Relaxed crystal structures

Li2SrCdAs2 (P-3m1), relaxed in r2SCAN+rVV10:
{"group": "P-3m1", "cell": {"a": 4.398, "c": 7.265}, "sites": [["Sr", "1a", 0, 0, 0], ["Cd", "1b", 0, 0, 0.5], ["Li", "2d", "1/3", "2/3", 0.6471], ["As", "2d", "1/3", "2/3", 0.2712]]}

Li2SrCdAs2 (P3m1), relaxed in r2SCAN+rVV10:
{"group": "P3m1", "cell": {"a": 4.424, "c": 7.447}, "sites": [["Sr", "1a", 0, 0, 0], ["Li", "1a", 0, 0, 0.4421], ["Cd", "1b", "1/3", "2/3", 0.6313], ["Li", "1c", "2/3", "1/3", 0.3465], ["As", "1b", "1/3", "2/3", 0.267], ["As", "1c", "2/3", "1/3", 0.7476]]}

NaLiSrZnAs2 (P3m1), relaxed in r2SCAN+rVV10:
{"group": "P3m1", "cell": {"a": 4.409, "c": 7.328}, "sites": [["Sr", "1a", 0, 0, 0], ["Na", "1a", 0, 0, 0.4728], ["Zn", "1b", "1/3", "2/3", 0.6254], ["Li", "1c", "2/3", "1/3", 0.3323], ["As", "1b", "1/3", "2/3", 0.2674], ["As", "1c", "2/3", "1/3", 0.7293]]}

Sr5Cd12SnAs12 (P-31m), relaxed in r2SCAN+rVV10:
{"group": "P-31m", "cell": {"a": 7.702, "c": 14.736}, "sites": [["Sn", "1a", 0, 0, 0], ["Sr", "2c", "1/3", "2/3", 0], ["Sr", "1b", 0, 0, 0.5], ["Sr", "2d", "1/3", "2/3", 0.5], ["As", "6k", 0.3278, 0, 0.122], ["Cd", "6k", 0.3315, 0, 0.3143], ["As", "6k", 0.3345, 0, 0.6258], ["Cd", "6k", 0.3353, 0, 0.8174]]}

SrMgHgAs2 (P3m1), relaxed in r2SCAN:
{"group": "P3m1", "cell": {"a": 4.447, "c": 7.416}, "sites": [["Sr", "1a", 0, 0, 0], ["Hg", "1b", "1/3", "2/3", 0.6329], ["Mg", "1c", "2/3", "1/3", 0.3757], ["As", "1b", "1/3", "2/3", 0.2564], ["As", "1c", "2/3", "1/3", 0.7475]]}

Sr5Mg8Hg4PbAs12 (C2/m), relaxed in r2SCAN+rVV10:
{"group": "C2/m", "cell": {"a": 7.644, "b": 13.207, "c": 14.785, "beta": 90.64}, "sites": [["Pb", "2a", 0, 0, 0], ["Sr", "4g", 0, 0.3367, 0], ["Sr", "2c", 0, 0, 0.5], ["Sr", "4h", 0, 0.3361, 0.5], ["As", "4i", 0.3236, 0, 0.1254], ["As", "8j", 0.8381, 0.1722, 0.1293], ["Hg", "4i", 0.3305, 0, 0.3236], ["Mg", "8j", 0.8286, 0.164, 0.311], ["As", "4i", 0.3271, 0, 0.6263], ["As", "8j", 0.8405, 0.1722, 0.6305], ["Hg", "4i", 0.3313, 0, 0.824], ["Mg", "8j", 0.8326, 0.1631, 0.8126]]}

Sr7Mg4Cd13As16 (P-3m1), relaxed in r2SCAN+rVV10:
{"group": "P-3m1", "cell": {"a": 8.841, "c": 14.757}, "sites": [["Cd", "1a", 0, 0, 0], ["Sr", "3e", 0.5, 0, 0], ["Sr", "1b", 0, 0, 0.5], ["Sr", "3f", 0.5, 0, 0.5], ["As", "6i", 0.1656, 0.8344, 0.1225], ["As", "2d", "2/3", "1/3", 0.1274], ["Cd", "6i", 0.1643, 0.8357, 0.3144], ["Mg", "2d", "2/3", "1/3", 0.3106], ["As", "6i", 0.1699, 0.8301, 0.626], ["As", "2d", "2/3", "1/3", 0.6324], ["Cd", "6i", 0.1656, 0.8344, 0.8169], ["Mg", "2d", "2/3", "1/3", 0.8157]]}

Sr7Mg5Cd12As16 (P-3m1), relaxed in r2SCAN+rVV10:
{"group": "P-3m1", "cell": {"a": 8.837, "c": 14.71}, "sites": [["Mg", "1a", 0, 0, 0], ["Sr", "3e", 0.5, 0, 0], ["Sr", "1b", 0, 0, 0.5], ["Sr", "3f", 0.5, 0, 0.5], ["As", "6i", 0.1647, 0.8353, 0.1206], ["As", "2d", "2/3", "1/3", 0.1272], ["Cd", "6i", 0.1644, 0.8356, 0.3135], ["Mg", "2d", "2/3", "1/3", 0.3105], ["As", "6i", 0.1698, 0.8302, 0.6262], ["As", "2d", "2/3", "1/3", 0.6333], ["Cd", "6i", 0.1656, 0.8344, 0.8175], ["Mg", "2d", "2/3", "1/3", 0.8172]]}

Sr7Mg4Cd13As16 (P3m1), no spin, relaxed in r2SCAN+rVV10:
{"group": "P3m1", "cell": {"a": 8.846, "c": 14.71}, "sites": [["Mg", "1a", 0, 0, 0], ["Sr", "3d", 0.4996, 0.5004, 0.0004], ["Sr", "1a", 0, 0, 0.5034], ["Sr", "3d", 0.5005, 0.4995, 0.4998], ["As", "3d", 0.1646, 0.8354, 0.1213], ["As", "1c", "2/3", "1/3", 0.1251], ["Cd", "3d", 0.1648, 0.8352, 0.3133], ["Cd", "1c", "2/3", "1/3", 0.3157], ["As", "3d", 0.17, 0.83, 0.627], ["As", "1c", "2/3", "1/3", 0.6339], ["Cd", "3d", 0.1657, 0.8343, 0.8179], ["Mg", "1c", "2/3", "1/3", 0.818], ["As", "3d", 0.8354, 0.1646, 0.88], ["As", "1b", "1/3", "2/3", 0.8733], ["Cd", "3d", 0.8355, 0.1645, 0.687], ["Mg", "1b", "1/3", "2/3", 0.6901], ["As", "3d", 0.8337, 0.1663, 0.3761], ["As", "1b", "1/3", "2/3", 0.3672], ["Cd", "3d", 0.8336, 0.1664, 0.183], ["Mg", "1b", "1/3", "2/3", 0.1831]]}

Sr7Mg5Cd12As16 (Cm), relaxed in r2SCAN:
{"group": "Cm", "cell": {"a": 15.409, "b": 8.864, "c": 14.806, "beta": 89.81}, "sites": [["Mg", "2a", 0.001, 0, 0.001], ["Sr", "2a", 0.0252, 0.5, -0.0002], ["Sr", "4b", 0.2733, 0.2471, 0.0016], ["Sr", "2a", 0.0264, 0, 0.5049], ["Sr", "2a", 0.0279, 0.5, 0.4978], ["Sr", "4b", 0.2766, 0.2509, 0.5011], ["As", "2a", 0.1971, 0, 0.1297], ["As", "4b", 0.9435, 0.2438, 0.1211], ["As", "2a", 0.6907, 0, 0.1261], ["Mg", "2a", 0.1941, 0, 0.311], ["Cd", "4b", 0.9455, 0.2464, 0.3152], ["Cd", "2a", 0.6917, 0, 0.3166], ["As", "2a", 0.8599, 0, 0.3764], ["As", "4b", 0.1121, 0.2437, 0.3743], ["As", "2a", 0.3594, 0, 0.3665], ["Cd", "2a", 0.8564, 0, 0.1857], ["Cd", "4b", 0.1088, 0.2461, 0.1822], ["Mg", "2a", 0.3626, 0, 0.1842], ["As", "2a", 0.8592, 0, 0.8798], ["As", "4b", 0.1074, 0.2485, 0.8788], ["As", "2a", 0.3578, 0, 0.8734], ["Cd", "2a", 0.8621, 0, 0.6861], ["Cd", "4b", 0.1085, 0.2474, 0.6874], ["Mg", "2a", 0.3586, 0, 0.691], ["As", "2a", 0.1962, 0, 0.628], ["As", "4b", 0.9414, 0.2562, 0.6279], ["As", "2a", 0.6937, 0, 0.6339], ["Cd", "2a", 0.1898, 0, 0.8195], ["Cd", "4b", 0.9426, 0.2493, 0.8183], ["Mg", "2a", 0.6907, 0, 0.8174]]}

Sr7Mg4Cd13As16 (P3m1), relaxed in r2SCAN+rVV10:
{"group": "P3m1", "cell": {"a": 8.846, "c": 14.709}, "sites": [["Mg", "1a", 0, 0, 0], ["Sr", "3d", 0.4997, 0.5003, 0], ["Sr", "1a", 0, 0, 0.5031], ["Sr", "3d", 0.5005, 0.4995, 0.4995], ["As", "3d", 0.1646, 0.8354, 0.121], ["As", "1c", "2/3", "1/3", 0.1247], ["Cd", "3d", 0.1648, 0.8352, 0.313], ["Cd", "1c", "2/3", "1/3", 0.3154], ["As", "3d", 0.17, 0.83, 0.6266], ["As", "1c", "2/3", "1/3", 0.6335], ["Cd", "3d", 0.1657, 0.8343, 0.8176], ["Mg", "1c", "2/3", "1/3", 0.8177], ["As", "3d", 0.8354, 0.1646, 0.8797], ["As", "1b", "1/3", "2/3", 0.873], ["Cd", "3d", 0.8355, 0.1645, 0.6867], ["Mg", "1b", "1/3", "2/3", 0.6897], ["As", "3d", 0.8337, 0.1663, 0.3758], ["As", "1b", "1/3", "2/3", 0.3668], ["Cd", "3d", 0.8336, 0.1664, 0.1827], ["Mg", "1b", "1/3", "2/3", 0.1827]]}
